Relaxed point defects in Cu2CdSiTe4 (I-42m)

Each is one defect in a periodic cell, named by the atoms that it adds and removes. Nearby atoms may have rearranged, and its site needn't be the most stable one. Unless it was free, the lattice is the bulk crystal's, which may come from another functional.

One interstitial H atom (Cd6Cu12HSi6Te24, charge +1), loosely relaxed in r2SCAN:
49
Lattice="3.0732 -9.2197 -5.9302 3.0732 9.2197 -5.9302 9.2197 -3.0732 5.9302" pbc="T T T"
Cu 6.147 -3.071 -8.89
H 8.356 0.403 -8.158
Te 7.545 -4.739 -7.536
Te 10.891 -1.465 -7.481
Te 4.721 -1.422 -7.539
Te 4.717 4.723 -7.529
Te 7.379 1.616 -7.305
Si 6.116 -6.143 -5.954
Cd 9.179 -3.11 -5.905
Si 6.043 -0.065 -5.837
Te 7.607 -7.483 -4.368
Te 4.705 7.539 -4.389
Te 4.741 -4.721 -4.345
Te 10.896 -4.719 -4.329
Te 7.56 -1.404 -4.308
Te 13.688 -1.417 -4.349
Te 4.705 1.425 -4.294
Te 10.9 1.391 -4.307
Te 7.541 4.748 -4.319
Cu 6.471 -9.45 -3.302
Cu 3.03 -6.106 -3.038
Cu 6.145 -3.071 -2.958
Cu 12.294 -3.064 -2.952
Cu 3.05 -0.01 -2.954
Cu 9.253 -6.117 -2.941
Cu 9.221 0.005 -2.947
Cu 6.15 3.077 -2.948
Te 10.63 -7.816 -1.61
Te 7.822 -4.463 -1.611
Te 4.481 -1.662 -1.604
Te 10.631 -1.661 -1.592
Te 1.641 1.653 -1.609
Te 7.806 1.663 -1.598
Te 10.622 4.471 -1.61
Si 9.226 -9.204 -0.007
Cd 12.265 -6.154 -0.002
Si 3.081 -3.087 -0.027
Si 9.219 -3.058 0.011
Cd 6.155 -0.01 -0.013
Cd 12.262 0.007 0.011
Si 9.212 3.081 0.002
Cd 6.285 -6.041 0.117
Te 10.623 -4.484 1.594
Te 7.807 -1.656 1.6
Te 10.623 1.68 1.604
Cu 9.225 -6.142 2.966
Cu 6.153 -3.078 2.957
Cu 9.223 0.002 2.96
Cd 9.184 -3.063 5.892

One interstitial H atom (Cd6Cu12HSi6Te24, charge -1), relaxed in r2SCAN:
49
Lattice="3.0732 -9.2197 -5.9302 3.0732 9.2197 -5.9302 9.2197 -3.0732 5.9302" pbc="T T T"
Cu 6.223 -3.027 -8.89
Te 10.945 -1.391 -7.551
Te 7.579 -4.743 -7.528
Te 4.759 -1.401 -7.539
Te 7.6 1.426 -7.514
Te 4.753 4.776 -7.546
Cd 9.265 -3.055 -5.989
Si 6.169 -6.144 -5.911
Si 6.166 0.011 -5.943
Cd 9.207 3.096 -5.853
Te 7.573 -1.426 -4.373
Te 13.758 -1.373 -4.35
Te 4.725 1.412 -4.377
Te 7.624 -7.503 -4.323
Te 4.757 -4.712 -4.339
Te 10.847 -4.624 -4.265
Te 10.94 1.454 -4.319
Te 7.576 4.801 -4.29
Te 4.779 7.614 -4.338
Cu 9.262 -0.016 -3.053
Cu 6.219 -9.179 -2.965
Cu 6.164 -3.059 -2.95
Cu 12.36 -3.014 -2.959
Cu 3.082 0.006 -2.965
Cu 6.127 3.093 -3.035
Cu 3.106 -6.124 -2.946
Cu 9.219 -6.046 -2.888
Cu 12.238 3.174 -2.862
Te 7.775 1.616 -1.758
Te 10.66 -7.79 -1.602
Te 4.488 -1.66 -1.593
Te 10.642 -1.647 -1.608
Te 7.776 -4.45 -1.523
Te 1.685 1.606 -1.518
Te 10.491 4.354 -1.453
Cd 6.179 0.025 -0.061
Cd 12.188 6.03 -0.085
Si 9.248 -9.186 0.008
Cd 12.286 -6.113 0.005
Si 3.082 -3.056 0.015
Si 9.227 -3.026 0.031
Cd 12.309 0.032 -0.047
Si 8.737 2.59 0.408
H 7.838 1.687 1.222
Te 10.621 -4.464 1.611
Te 7.838 -1.606 1.615
Te 10.747 1.626 1.667
Cu 6.273 -3.105 3.034
Cu 9.325 -0.017 3.032

One interstitial H atom (Cd6Cu12HSi6Te24, atomic moments summing to 0.6 μB), relaxed in r2SCAN:
49
Lattice="3.0732 -9.2197 -5.9302 3.0732 9.2197 -5.9302 9.2197 -3.0732 5.9302" pbc="T T T"
Cu 6.131 -3.074 -8.9
H 8.264 0.45 -8.097
Te 7.541 -4.746 -7.555
Te 4.68 -1.453 -7.561
Te 4.7 4.753 -7.559
Te 10.892 -1.46 -7.487
Te 7.325 1.783 -7.264
Si 6.127 -6.139 -5.952
Cd 9.175 -3.112 -5.918
Si 6.106 -0.07 -5.886
Cd 3.106 3.06 -5.931
Te 4.747 -4.706 -4.359
Te 10.884 -4.738 -4.354
Te 13.701 -1.439 -4.354
Te 4.727 7.539 -4.357
Te 7.579 -7.509 -4.35
Te 7.604 -1.453 -4.281
Te 4.733 1.405 -4.304
Te 10.906 1.371 -4.311
Te 7.561 4.76 -4.304
Cu 6.373 -9.391 -3.185
Cu 3.001 -6.059 -3.09
Cu 9.245 -6.131 -2.951
Cu 12.284 -3.079 -2.972
Cu 3.062 0.003 -2.962
Cu 6.159 3.075 -2.959
Cu 6.159 -3.084 -2.948
Cu 9.227 -0.009 -2.934
Te 10.626 -7.82 -1.605
Te 7.831 -4.479 -1.591
Te 4.478 -1.668 -1.618
Te 10.658 -1.662 -1.588
Te 1.643 1.652 -1.596
Te 7.811 1.657 -1.604
Te 10.627 4.474 -1.603
Si 9.232 -9.227 -0.006
Cd 12.266 -6.152 -0.014
Si 3.078 -3.09 -0.022
Si 9.233 -3.054 0.002
Cd 6.132 -0.009 -0.022
Si 9.225 3.062 -0.001
Cd 12.29 6.13 -0.017
Cd 6.284 -6.066 0.117
Te 10.627 -4.478 1.596
Te 7.809 -1.648 1.586
Te 10.637 1.646 1.58
Cu 9.204 -6.13 2.945
Cu 6.168 -3.063 2.969
Cu 9.222 -0.001 2.964
